Relaxed structures from a DFT study of the etch step (*O)3Zr(OH) + HCl(g) → (*O)3ZrCl + H2O(g) (HCl replacing OH; Zr in place of the reacting Si atom) on α-cristobalite SiO2(101) with 4.9 single silanols per nm²

They can include metastable forms, forms that only their symmetry keeps from distorting, and reference structures, such as a clean host or a free molecule. Many lattices were held, and may come from another functional. Learned potentials proposed many of the starting structures, and made any amorphous part.

A slab (1 Cl, 15 H, 63 O, 31 Si and 1 Zr atoms), relaxed in r2SCAN+rVV10 with the first 40 atoms held:
111
Lattice="12.8567 0 0 -2.0524 12.6918 0 0 0 25" pbc="T T F"
H 7.08 2.814 6
H 3.353 5.987 6
H -0.375 9.16 6
H 8.755 12.333 6
H 1.73 0.184 6.474
H 10.859 3.357 6.474
H 7.132 6.53 6.474
H 3.405 9.703 6.474
O 5.86 1.102 7.332
O 2.133 4.275 7.332
O 11.262 7.448 7.332
O 7.535 10.621 7.332
Si 6.589 2.542 7.355
Si 2.862 5.715 7.355
Si -0.866 8.888 7.355
Si 8.264 12.061 7.355
Si 2.254 0.295 7.843
O 9.267 0.518 7.774
Si 11.383 3.467 7.843
O 5.539 3.691 7.774
Si 7.656 6.64 7.843
O 1.812 6.864 7.774
Si 3.929 9.813 7.843
O 10.941 10.037 7.774
O 0 2.816 7.898
O 9.129 5.989 7.898
O 5.402 9.162 7.898
O 1.675 12.335 7.898
Si 5.232 0.017 8.345
O 2.383 1.84 8.29
Si 1.505 3.19 8.345
O 11.512 5.013 8.29
Si 10.634 6.363 8.345
O 7.785 8.186 8.29
Si 6.907 9.536 8.345
O 4.058 11.358 8.29
O 7.806 2.577 8.414
O 4.078 5.75 8.414
O 0.351 8.923 8.414
O 9.481 12.096 8.414
Si 1.648 8.066 8.849
Si 10.779 11.24 8.848
Si 9.107 1.719 8.856
O 10.409 2.675 8.864
Si 5.377 4.891 8.854
O 6.68 5.846 8.866
O 2.956 9.017 8.869
O -0.772 12.191 8.865
O 5.245 0.626 9.842
O 1.571 3.882 9.799
O 10.654 7.015 9.822
O 6.907 10.13 9.849
O 5.181 4.298 10.346
O 1.425 7.502 10.346
O 10.558 10.675 10.342
O 8.941 1.15 10.365
Si 4.461 0.39 11.23
O 0.201 2.169 11.179
Si 0.915 3.618 11.24
O 1.691 11.628 11.202
O 9.134 5.436 11.252
Si 9.995 6.807 11.278
O 5.647 8.287 11.265
Si 6.288 9.777 11.297
O 3.386 1.579 11.458
O -0.145 4.783 11.574
O 9.035 8.052 11.631
O 5.149 10.85 11.712
Si 9.533 1.439 11.854
Si 5.68 4.387 11.884
Si 1.934 7.663 11.872
Si 11.086 10.884 11.856
O 10.995 0.787 12.033
O 3.405 7.018 12.026
O -0.34 10.158 12.036
O 9.663 3.025 12.129
O 7.181 3.815 12.051
O -1.54 12.445 12.211
Si 12.538 1.136 12.318
Si 8.696 4.307 12.333
O 2.062 9.222 12.307
Si 1.183 10.579 12.338
O 2.072 3.664 12.377
O 5.717 5.914 12.405
O 11.17 6.758 12.387
Si 4.95 7.331 12.372
O 7.435 9.927 12.432
O 5.509 0.477 12.463
Si 3.302 2.654 12.677
Si -0.377 5.884 12.744
O 4.672 3.503 12.792
O 0.904 6.876 12.839
Si 8.811 9.147 12.811
O 8.551 0.732 12.926
O 10.022 10.212 12.86
Zr 5.007 12.202 13.087
O -0.116 1.829 13.78
O 8.805 4.898 13.84
O 5.146 8.116 13.782
O 1.324 11.324 13.784
H 0.791 1.79 14.125
O 2.906 1.883 14.059
H 3.235 0.98 14.169
H -0.424 4.216 14.237
O -0.698 5.138 14.151
H 9.693 5.056 14.187
O 8.731 8.476 14.277
H 8.072 7.789 14.416
H 1.996 11.012 14.402
H 4.682 7.818 14.567
Cl 4.423 11.348 15.252

A slab (1 Cl, 15 H, 63 O, 31 Si and 1 Zr atoms), relaxed in r2SCAN+rVV10 with the first 40 atoms held:
111
Lattice="12.8567 0 0 -2.0524 12.6918 0 0 0 25" pbc="T T F"
H 7.08 2.814 6
H 3.353 5.987 6
H -0.375 9.16 6
H 8.755 12.333 6
H 1.73 0.184 6.474
H 10.859 3.357 6.474
H 7.132 6.53 6.474
H 3.405 9.703 6.474
O 5.86 1.102 7.332
O 2.133 4.275 7.332
O 11.262 7.448 7.332
O 7.535 10.621 7.332
Si 6.589 2.542 7.355
Si 2.862 5.715 7.355
Si -0.866 8.888 7.355
Si 8.264 12.061 7.355
Si 2.254 0.294 7.843
O 9.266 0.518 7.774
Si 11.383 3.467 7.843
O 5.539 3.691 7.774
Si 7.656 6.64 7.843
O 1.812 6.864 7.774
Si 3.929 9.813 7.843
O 10.942 10.037 7.774
O 0 2.816 7.898
O 9.129 5.989 7.898
O 5.402 9.162 7.898
O 1.675 12.335 7.898
Si 5.232 0.017 8.345
O 2.383 1.84 8.29
Si 1.505 3.19 8.345
O 11.512 5.013 8.29
Si 10.634 6.363 8.345
O 7.785 8.186 8.29
Si 6.907 9.536 8.345
O 4.058 11.358 8.29
O 7.806 2.577 8.414
O 4.078 5.75 8.414
O 0.351 8.923 8.414
O 9.48 12.096 8.414
Si 1.65 8.065 8.85
Si 10.777 11.238 8.85
Si 9.108 1.719 8.855
O 10.409 2.676 8.864
Si 5.379 4.892 8.854
O 6.68 5.848 8.864
O 2.955 9.021 8.869
O -0.773 12.19 8.866
O 5.234 0.622 9.846
O 1.55 3.875 9.805
O 10.672 7.024 9.815
O 6.896 10.154 9.839
O 5.202 4.296 10.347
O 1.44 7.489 10.344
O 10.55 10.661 10.34
O 8.946 1.151 10.362
Si 4.435 0.438 11.235
O 0.185 2.18 11.222
O 9.125 5.444 11.215
O 5.609 8.333 11.245
O 1.62 11.697 11.229
Si 0.895 3.632 11.252
Si 9.983 6.815 11.253
Si 6.249 9.82 11.28
O 3.389 1.659 11.434
O -0.163 4.807 11.579
O 9.014 8.058 11.583
O 5.127 10.904 11.702
Si 9.523 1.453 11.854
Si 5.693 4.431 11.887
Si 1.939 7.684 11.871
Si 11.059 10.864 11.862
O 10.977 0.792 12.064
O 9.668 3.041 12.112
O 7.188 3.851 12.096
O 3.409 7.059 12.064
O -0.364 10.146 12.059
O -1.575 12.426 12.211
Si 12.524 1.128 12.346
Si 8.715 4.329 12.322
O 2.047 9.254 12.262
Si 1.16 10.601 12.331
O 2.052 3.705 12.389
O 5.752 5.969 12.355
O 11.137 6.783 12.389
Si 4.958 7.372 12.389
O 7.407 9.965 12.411
O 5.463 0.522 12.483
Si 3.303 2.715 12.671
Si -0.394 5.922 12.735
O 4.664 3.575 12.798
O 0.885 6.911 12.83
Si 8.751 9.134 12.765
O 8.517 0.775 12.918
O 9.992 10.169 12.859
Zr 4.975 12.247 13.096
O -0.109 1.779 13.82
O 8.927 4.957 13.811
O 5.06 8.077 13.842
O 1.377 11.332 13.776
O 2.916 1.929 14.048
H 0.809 1.755 14.138
H 3.341 1.075 14.203
H 9.832 4.909 14.152
O -0.749 5.202 14.152
H 5.934 8.208 14.23
O 8.435 8.391 14.174
H 8.82 7.522 14.332
H -0.302 4.374 14.361
H 1.622 10.784 14.528
Cl 4.678 11.419 15.306

A slab (1 Cl, 15 H, 63 O, 31 Si and 1 Zr atoms), relaxed in r2SCAN+rVV10 with the first 40 atoms held:
111
Lattice="12.8567 0 0 -2.0524 12.6918 0 0 0 25" pbc="T T F"
H 7.08 2.814 6
H 3.353 5.987 6
H -0.375 9.16 6
H 8.755 12.333 6
H 1.73 0.184 6.474
H 10.859 3.357 6.474
H 7.132 6.53 6.474
H 3.405 9.703 6.474
O 5.86 1.102 7.332
O 2.133 4.275 7.332
O 11.262 7.448 7.332
O 7.535 10.621 7.332
Si 6.589 2.542 7.355
Si 2.862 5.715 7.355
Si -0.866 8.888 7.355
Si 8.264 12.061 7.355
Si 2.254 0.295 7.843
O 9.267 0.518 7.774
Si 11.383 3.467 7.843
O 5.539 3.691 7.774
Si 7.656 6.64 7.843
O 1.812 6.864 7.774
Si 3.929 9.813 7.843
O 10.941 10.037 7.774
O 0 2.816 7.898
O 9.129 5.989 7.898
O 5.402 9.162 7.898
O 1.675 12.335 7.898
Si 5.232 0.017 8.345
O 2.383 1.84 8.29
Si 1.505 3.19 8.345
O 11.512 5.013 8.29
Si 10.634 6.363 8.345
O 7.785 8.186 8.29
Si 6.907 9.536 8.345
O 4.058 11.358 8.29
O 7.806 2.577 8.414
O 4.078 5.75 8.414
O 0.351 8.923 8.414
O 9.481 12.096 8.414
Si 9.108 1.72 8.855
O 10.409 2.676 8.864
Si 5.379 4.892 8.854
O 6.68 5.847 8.864
Si 1.649 8.065 8.851
O 2.954 9.02 8.869
Si 10.778 11.238 8.851
O -0.773 12.189 8.866
O 5.231 0.617 9.847
O 1.55 3.873 9.805
O 10.679 7.025 9.813
O 6.895 10.15 9.841
O 5.201 4.297 10.347
O 1.437 7.489 10.344
O 10.547 10.669 10.344
O 8.944 1.162 10.367
Si 4.432 0.428 11.236
O 0.194 2.163 11.216
O 9.128 5.431 11.192
Si 9.983 6.805 11.244
O 5.596 8.327 11.239
O 1.617 11.686 11.231
Si 0.895 3.62 11.25
Si 6.244 9.811 11.28
O 3.385 1.648 11.437
O -0.172 4.787 11.577
O 9.006 8.043 11.569
O 5.128 10.899 11.706
Si 9.517 1.457 11.861
Si 5.687 4.43 11.887
Si 1.928 7.676 11.875
Si 11.048 10.859 11.871
O 10.972 0.8 12.068
O 9.66 3.043 12.137
O 7.185 3.855 12.097
O 3.399 7.054 12.071
O -0.373 10.144 12.063
O -1.591 12.418 12.24
Si 12.52 1.128 12.35
Si 8.71 4.338 12.317
O 2.033 9.244 12.274
Si 1.151 10.595 12.337
O 2.05 3.697 12.388
O 5.744 5.968 12.36
O 11.132 6.768 12.384
Si 4.949 7.371 12.389
O 7.401 9.942 12.415
O 5.46 0.515 12.483
Si 3.301 2.706 12.672
Si -0.402 5.903 12.732
O 4.662 3.568 12.796
O 0.874 6.894 12.827
Si 8.746 9.108 12.762
O 8.511 0.77 12.92
O 9.981 10.15 12.858
Zr 4.971 12.24 13.099
O -0.114 1.806 13.814
O 8.919 5.003 13.792
O 5.057 8.082 13.839
O 1.366 11.332 13.779
H 0.801 1.775 14.139
O 2.914 1.923 14.05
H 9.821 4.95 14.142
O -0.755 5.174 14.146
H 3.328 1.062 14.2
H 5.931 8.205 14.229
O 8.45 8.342 14.162
H -0.369 4.304 14.306
H 8.747 7.428 14.251
H 1.624 10.789 14.531
Cl 4.655 11.413 15.307
